Relaxed point defects in Zr3O3N2 (Cmcm)

Each is one defect in a periodic cell, named by the atoms that it adds and removes. Nearby atoms may have rearranged, and its site needn't be the most stable one. Unless it was free, the lattice is the bulk crystal's, which may come from another functional.

One interstitial He atom (HeN20O30Zr30), relaxed in r2SCAN with the lattice free:
81
Lattice="0 10.6454 0 0 0 -10.6504 -10.1227 -15.9681 10.6504" pbc="T T T"
Zr -0.022 9.13 -10.027
N -0.021 3.193 -9.794
O -0.055 0.478 -9.41
Zr -0.029 2.048 -7.974
O -2.047 2.714 -7.974
Zr -2.041 7.367 -7.974
O -0.017 8.033 -7.974
O -0.055 0.478 -6.537
O -2.042 5.8 -6.543
N -2.043 -2.133 -6.151
N -4.067 3.19 -6.151
N -0.021 3.193 -6.153
Zr -4.066 -1.512 -5.925
Zr -2.044 3.811 -5.925
Zr -0.022 9.13 -5.92
Zr -4.067 1.539 -4.696
Zr -0.022 1.538 -4.697
Zr -2.043 6.862 -4.696
N -4.067 -3.165 -4.468
N -2.044 2.158 -4.468
N -0.019 7.477 -4.469
O -6.097 -5.775 -4.077
O -4.065 -0.451 -4.08
O -2.045 4.872 -4.08
O -0.013 10.193 -4.077
Zr -6.093 -7.344 -2.648
O -6.092 -2.681 -2.648
O -2.042 -2.68 -2.648
Zr -4.067 -2.018 -2.648
O -4.068 2.643 -2.648
O -0.018 2.642 -2.648
Zr -2.043 3.305 -2.648
Zr -0.017 8.624 -2.648
O -8.116 -11.1 -1.216
O -6.097 -5.775 -1.22
O -4.065 -0.451 -1.217
O -2.045 4.872 -1.217
O -0.013 10.193 -1.22
N -6.091 -8.491 -0.828
N -8.116 -3.169 -0.824
N -4.067 -3.165 -0.829
N -2.044 2.158 -0.829
N -0.019 7.477 -0.828
Zr -8.116 -9.108 -0.599
Zr -6.088 -3.785 -0.6
Zr -4.067 1.539 -0.601
Zr -0.022 1.538 -0.6
Zr -2.043 6.862 -0.601
Zr -8.116 -12.162 0.63
Zr -6.088 -6.838 0.623
Zr -4.066 -1.512 0.628
Zr -2.044 3.811 0.628
N -8.116 -7.454 0.852
N -6.09 -2.13 0.856
N -2.043 -2.133 0.854
N -4.067 3.19 0.854
O -8.116 -10.17 1.246
O -6.055 -4.845 1.24
O -4.068 0.477 1.246
O -2.042 5.8 1.246
Zr -8.116 -8.603 2.677
O -6.093 -7.935 2.677
He -8.116 -5.338 2.677
Zr -6.081 -3.274 2.677
O -8.116 -2.618 2.677
O -4.064 -2.609 2.677
Zr -4.069 2.045 2.677
O -8.116 -10.17 4.107
O -6.055 -4.845 4.113
O -4.068 0.477 4.108
N -8.116 -7.454 4.501
N -6.09 -2.13 4.497
Zr -8.116 -12.162 4.723
Zr -6.088 -6.838 4.73
Zr -8.116 -9.108 5.953
Zr -6.088 -3.785 5.953
N -6.091 -8.491 6.181
N -8.116 -3.169 6.177
O -8.116 -11.1 6.57
Zr -8.116 -12.666 8.002
O -8.116 -8.009 8.002
